Relaxed structures from a DFT study of MoF6 adsorbed on Mo(110) precovered with 5.3 NH per nm²

They can include metastable forms and reference structures, such as a clean host or a free molecule. Learned potentials proposed many of the starting structures, and made any amorphous part.

A slab (F6H6Mo65N6, net moment 1.7 μB), relaxed in rev-vdW-DF2 with the first 32 atoms held:
83
Lattice="10.9074 0 0 -3.6358 10.2836 0 0 0 27.5" pbc="T T F"
Mo 0 0 6
Mo 2.727 0 6
Mo 5.454 0 6
Mo 8.181 0 6
Mo -0.909 2.571 6
Mo 1.818 2.571 6
Mo 4.545 2.571 6
Mo 7.272 2.571 6
Mo -1.818 5.142 6
Mo 0.909 5.142 6
Mo 3.636 5.142 6
Mo 6.363 5.142 6
Mo -2.727 7.713 6
Mo 0 7.713 6
Mo 2.727 7.713 6
Mo 5.454 7.713 6
Mo 0.909 1.285 8.226
Mo 3.636 1.285 8.226
Mo 6.363 1.285 8.226
Mo 9.089 1.285 8.226
Mo 0 3.856 8.226
Mo 2.727 3.856 8.226
Mo 5.454 3.856 8.226
Mo 8.181 3.856 8.226
Mo -0.909 6.427 8.226
Mo 1.818 6.427 8.226
Mo 4.545 6.427 8.226
Mo 7.272 6.427 8.226
Mo -1.818 8.998 8.226
Mo 0.909 8.998 8.226
Mo 3.636 8.998 8.226
Mo 6.363 8.998 8.226
Mo 5.431 0.009 10.437
Mo 7.299 2.559 10.391
Mo -0.008 7.716 10.376
Mo -0.901 10.273 10.416
Mo 0.009 0.003 10.465
Mo 8.183 0.003 10.469
Mo -0.887 2.562 10.479
Mo 1.83 2.555 10.466
Mo 4.545 2.557 10.5
Mo -1.8 5.13 10.467
Mo 0.915 5.134 10.468
Mo 3.655 5.12 10.49
Mo 6.378 5.135 10.458
Mo -2.726 7.717 10.499
Mo 2.739 7.704 10.487
Mo 5.461 7.709 10.506
Mo 0.97 1.268 12.579
Mo 6.547 1.316 12.612
Mo 8.204 3.781 12.631
Mo -0.791 6.396 12.618
Mo 1.769 6.481 12.616
Mo -1.83 8.933 12.638
Mo 0.811 8.922 12.625
Mo 3.718 1.255 12.69
Mo 9.093 1.306 12.729
Mo 0.053 3.827 12.725
Mo 5.582 3.833 12.655
Mo 2.761 3.937 12.693
Mo 7.332 6.329 12.737
Mo 6.251 8.927 12.678
Mo 3.501 9.039 12.652
Mo 4.602 6.401 12.763
N 5.391 0.062 13.803
N 4.126 2.917 13.875
N 8.886 5.285 13.868
N 3.051 5.583 13.942
N 7.682 8.055 13.897
N 4.797 8.13 13.954
F 1.121 1.158 14.747
H 5.415 0.06 14.831
F 9.398 1.193 14.815
F 0.237 3.621 14.835
H 4.233 2.901 14.899
H 8.993 5.183 14.887
H 7.754 8.008 14.922
H 3.049 5.526 14.968
H 4.854 8.143 14.98
Mo -0.095 2.01 16.098
F 9.415 3.044 16.776
F 10.703 0.425 17.108
F 1.378 2.588 17.121

A slab (F6H6Mo65N6, net moment 1.7 μB), relaxed in rev-vdW-DF2 with the first 32 atoms held:
83
Lattice="10.9074 0 0 -3.6358 10.2836 0 0 0 27.5" pbc="T T F"
Mo 0 0 6
Mo 2.727 0 6
Mo 5.454 0 6
Mo 8.181 0 6
Mo -0.909 2.571 6
Mo 1.818 2.571 6
Mo 4.545 2.571 6
Mo 7.272 2.571 6
Mo -1.818 5.142 6
Mo 0.909 5.142 6
Mo 3.636 5.142 6
Mo 6.363 5.142 6
Mo -2.727 7.713 6
Mo 0 7.713 6
Mo 2.727 7.713 6
Mo 5.454 7.713 6
Mo 0.909 1.285 8.226
Mo 3.636 1.285 8.226
Mo 6.363 1.285 8.226
Mo 9.089 1.285 8.226
Mo 0 3.856 8.226
Mo 2.727 3.856 8.226
Mo 5.454 3.856 8.226
Mo 8.181 3.856 8.226
Mo -0.909 6.427 8.226
Mo 1.818 6.427 8.226
Mo 4.545 6.427 8.226
Mo 7.272 6.427 8.226
Mo -1.818 8.998 8.226
Mo 0.909 8.998 8.226
Mo 3.636 8.998 8.226
Mo 6.363 8.998 8.226
Mo 5.469 0.026 10.448
Mo 4.552 2.554 10.409
Mo 9.973 2.59 10.42
Mo 9.075 5.139 10.407
Mo -2.693 7.684 10.416
Mo 2.704 7.746 10.428
Mo 8.172 0.015 10.513
Mo 1.823 2.556 10.488
Mo 7.279 2.587 10.479
Mo 6.354 5.135 10.48
Mo 0.898 5.155 10.489
Mo 3.616 5.152 10.477
Mo 0.008 7.718 10.462
Mo 5.443 7.724 10.492
Mo -3.616 10.266 10.488
Mo -0.885 10.268 10.504
Mo 0.843 1.313 12.606
Mo 6.262 1.398 12.648
Mo 2.794 3.818 12.606
Mo -1.102 6.334 12.641
Mo 4.413 6.492 12.607
Mo 6.492 8.929 12.607
Mo 1.064 9.07 12.62
Mo 9.122 1.224 12.712
Mo -0.031 3.838 12.659
Mo 8.274 3.817 12.688
Mo 5.382 3.908 12.653
Mo 7.258 6.417 12.673
Mo 1.741 6.457 12.689
Mo -1.765 8.946 12.71
Mo 3.625 1.363 12.757
Mo 3.678 8.945 12.756
N -0.028 7.701 13.747
N 2.18 0.354 13.881
N 7.744 2.262 13.892
N 1.414 4.747 13.866
N 5.819 5.528 13.881
N 5.165 9.833 13.905
F 4.959 1.256 14.638
F 2.378 9.129 14.617
H 0.001 7.808 14.775
H 2.324 0.24 14.895
H 7.637 2.162 14.914
H 1.328 4.786 14.89
H 5.86 5.463 14.906
H 5.024 9.938 14.92
F 0.052 9.506 16.073
F 7.248 0.733 16.236
Mo 5.451 0.008 16.266
F 4.897 1.354 17.425
F 2.301 8.879 17.385

A slab (F6H6Mo65N6, net moment 1.8 μB), relaxed in rev-vdW-DF2 with the first 32 atoms held:
83
Lattice="10.9074 0 0 -3.6358 10.2836 0 0 0 27.5" pbc="T T F"
Mo 0 0 6
Mo 2.727 0 6
Mo 5.454 0 6
Mo 8.181 0 6
Mo -0.909 2.571 6
Mo 1.818 2.571 6
Mo 4.545 2.571 6
Mo 7.272 2.571 6
Mo -1.818 5.142 6
Mo 0.909 5.142 6
Mo 3.636 5.142 6
Mo 6.363 5.142 6
Mo -2.727 7.713 6
Mo 0 7.713 6
Mo 2.727 7.713 6
Mo 5.454 7.713 6
Mo 0.909 1.285 8.226
Mo 3.636 1.285 8.226
Mo 6.363 1.285 8.226
Mo 9.089 1.285 8.226
Mo 0 3.856 8.226
Mo 2.727 3.856 8.226
Mo 5.454 3.856 8.226
Mo 8.181 3.856 8.226
Mo -0.909 6.427 8.226
Mo 1.818 6.427 8.226
Mo 4.545 6.427 8.226
Mo 7.272 6.427 8.226
Mo -1.818 8.998 8.226
Mo 0.909 8.998 8.226
Mo 3.636 8.998 8.226
Mo 6.363 8.998 8.226
Mo 2.732 0.001 10.42
Mo 1.863 2.544 10.437
Mo 7.296 2.583 10.416
Mo -0.051 7.718 10.399
Mo 1.803 10.277 10.44
Mo 0.001 0.002 10.506
Mo 8.175 0.009 10.456
Mo 4.556 2.547 10.497
Mo -0.893 2.566 10.469
Mo 0.912 5.137 10.465
Mo 3.66 5.127 10.514
Mo 6.358 5.149 10.461
Mo 9.08 5.166 10.489
Mo -2.717 7.737 10.469
Mo 2.714 7.713 10.477
Mo 5.455 7.708 10.456
Mo 0.94 1.312 12.583
Mo 6.577 1.372 12.624
Mo 0.128 3.775 12.6
Mo 8.272 3.827 12.64
Mo 1.711 6.495 12.595
Mo 0.785 8.948 12.619
Mo 3.563 9.012 12.608
Mo 6.158 8.985 12.593
Mo 3.764 1.322 12.669
Mo 5.608 3.836 12.726
Mo 2.744 3.92 12.725
Mo -0.923 6.382 12.725
Mo 4.461 6.425 12.739
Mo 7.185 6.423 12.717
Mo -1.775 8.97 12.719
Mo 9.097 1.317 12.776
N 5.492 0.018 13.762
N 4.093 2.926 13.938
N -1.193 4.675 13.901
N 2.97 5.593 13.943
N -2.321 7.375 13.935
N 5.843 5.509 14.004
F 1.249 0.062 14.446
H 5.524 0.008 14.791
F 9.488 1.212 14.835
F 6.315 8.946 14.756
H -1.276 4.662 14.925
H 4.158 2.901 14.963
H 5.836 5.476 15.031
H 3.025 5.551 14.966
H -2.387 7.499 14.956
Mo 10.715 0.008 16.023
F 0.653 1.585 16.554
F -2.776 8.937 16.844
F 5.717 10.062 17.293

A slab (F6H6Mo65N6, net moment 1.6 μB), relaxed in rev-vdW-DF2 with the first 32 atoms held:
83
Lattice="10.9074 0 0 -3.6358 10.2836 0 0 0 27.5" pbc="T T F"
Mo 0 0 6
Mo 2.727 0 6
Mo 5.454 0 6
Mo 8.181 0 6
Mo -0.909 2.571 6
Mo 1.818 2.571 6
Mo 4.545 2.571 6
Mo 7.272 2.571 6
Mo -1.818 5.142 6
Mo 0.909 5.142 6
Mo 3.636 5.142 6
Mo 6.363 5.142 6
Mo -2.727 7.713 6
Mo 0 7.713 6
Mo 2.727 7.713 6
Mo 5.454 7.713 6
Mo 0.909 1.285 8.226
Mo 3.636 1.285 8.226
Mo 6.363 1.285 8.226
Mo 9.089 1.285 8.226
Mo 0 3.856 8.226
Mo 2.727 3.856 8.226
Mo 5.454 3.856 8.226
Mo 8.181 3.856 8.226
Mo -0.909 6.427 8.226
Mo 1.818 6.427 8.226
Mo 4.545 6.427 8.226
Mo 7.272 6.427 8.226
Mo -1.818 8.998 8.226
Mo 0.909 8.998 8.226
Mo 3.636 8.998 8.226
Mo 6.363 8.998 8.226
Mo 5.487 0.02 10.419
Mo -0.902 2.579 10.388
Mo 4.576 2.552 10.426
Mo 2.697 7.716 10.391
Mo 1.829 2.575 10.476
Mo 7.277 2.558 10.497
Mo 6.355 5.127 10.495
Mo 9.077 5.127 10.45
Mo 0.883 5.157 10.495
Mo 3.61 5.154 10.478
Mo -2.72 7.689 10.459
Mo -0.002 7.709 10.472
Mo 5.453 7.71 10.496
Mo -3.617 10.269 10.496
Mo -0.89 10.271 10.49
Mo 4.564 10.275 10.477
Mo 0.878 1.312 12.613
Mo 9.212 1.279 12.649
Mo 8.28 3.712 12.64
Mo 2.778 3.817 12.599
Mo 4.405 6.494 12.597
Mo 1.09 9.078 12.619
Mo 3.697 1.316 12.666
Mo 6.378 1.296 12.749
Mo -0.008 3.817 12.683
Mo 5.414 3.892 12.712
Mo -1.099 6.292 12.697
Mo 7.214 6.436 12.689
Mo 1.753 6.484 12.709
Mo 6.447 8.95 12.722
Mo -1.732 8.964 12.664
Mo 3.621 8.985 12.652
N 0.015 7.713 13.732
N 2.274 0.387 13.84
N 7.993 0.172 13.883
N 6.801 2.954 13.927
N 1.405 4.78 13.88
N 5.72 5.575 13.864
F 8.379 6.4 14.644
H -0.074 7.78 14.759
H 8.112 0.087 14.901
H 2.321 0.211 14.853
H 6.906 2.955 14.95
H 1.342 4.812 14.905
H 5.842 5.607 14.889
F 6.749 8.675 14.857
F -1.628 8.707 15.836
Mo 7.768 7.601 16.291
F 6.272 6.436 16.494
F -2.061 6.523 17.377
F 7.146 8.801 17.584

A slab (H6Mo64N6), relaxed in rev-vdW-DF2 with the first 32 atoms held:
76
Lattice="10.9074 0 0 -3.6358 10.2836 0 0 0 27.5" pbc="T T F"
Mo 0 0 6
Mo 2.727 0 6
Mo 5.454 0 6
Mo 8.181 0 6
Mo -0.909 2.571 6
Mo 1.818 2.571 6
Mo 4.545 2.571 6
Mo 7.272 2.571 6
Mo -1.818 5.142 6
Mo 0.909 5.142 6
Mo 3.636 5.142 6
Mo 6.363 5.142 6
Mo -2.727 7.713 6
Mo 0 7.713 6
Mo 2.727 7.713 6
Mo 5.454 7.713 6
Mo 0.909 1.285 8.226
Mo 3.636 1.285 8.226
Mo 6.363 1.285 8.226
Mo 9.089 1.285 8.226
Mo 0 3.856 8.226
Mo 2.727 3.856 8.226
Mo 5.454 3.856 8.226
Mo 8.181 3.856 8.226
Mo -0.909 6.427 8.226
Mo 1.818 6.427 8.226
Mo 4.545 6.427 8.226
Mo 7.272 6.427 8.226
Mo -1.818 8.998 8.226
Mo 0.909 8.998 8.226
Mo 3.636 8.998 8.226
Mo 6.363 8.998 8.226
Mo 5.437 0.008 10.443
Mo 7.276 2.567 10.39
Mo -0.003 7.721 10.376
Mo -0.884 10.268 10.417
Mo 8.194 0.002 10.475
Mo 1.829 2.546 10.467
Mo -0.904 2.572 10.469
Mo 4.539 2.557 10.508
Mo -1.817 5.142 10.454
Mo 0.911 5.132 10.477
Mo 3.651 5.113 10.488
Mo 6.379 5.133 10.457
Mo -2.719 7.719 10.502
Mo 2.747 7.705 10.486
Mo 5.478 7.705 10.508
Mo -3.604 10.277 10.454
Mo 0.934 1.283 12.558
Mo 6.522 1.298 12.629
Mo 9.122 1.268 12.605
Mo 0.003 3.844 12.641
Mo -0.777 6.452 12.624
Mo 1.776 6.478 12.608
Mo 0.839 8.936 12.635
Mo 3.684 1.256 12.722
Mo 8.168 3.74 12.651
Mo 5.561 3.823 12.662
Mo 2.722 3.909 12.734
Mo 7.362 6.285 12.733
Mo 4.613 6.389 12.745
Mo 6.286 8.944 12.721
Mo -1.817 8.982 12.665
Mo 3.541 9.043 12.657
N 5.37 0.074 13.843
N -1.816 5.147 13.846
N 4.121 2.915 13.905
N 3.059 5.584 13.942
N 7.723 8.005 13.902
N 4.822 8.102 13.962
H 5.401 0.056 14.869
H 4.255 2.899 14.922
H -1.775 5.115 14.871
H 7.806 7.936 14.923
H 3.082 5.57 14.968
H 4.847 8.085 14.988
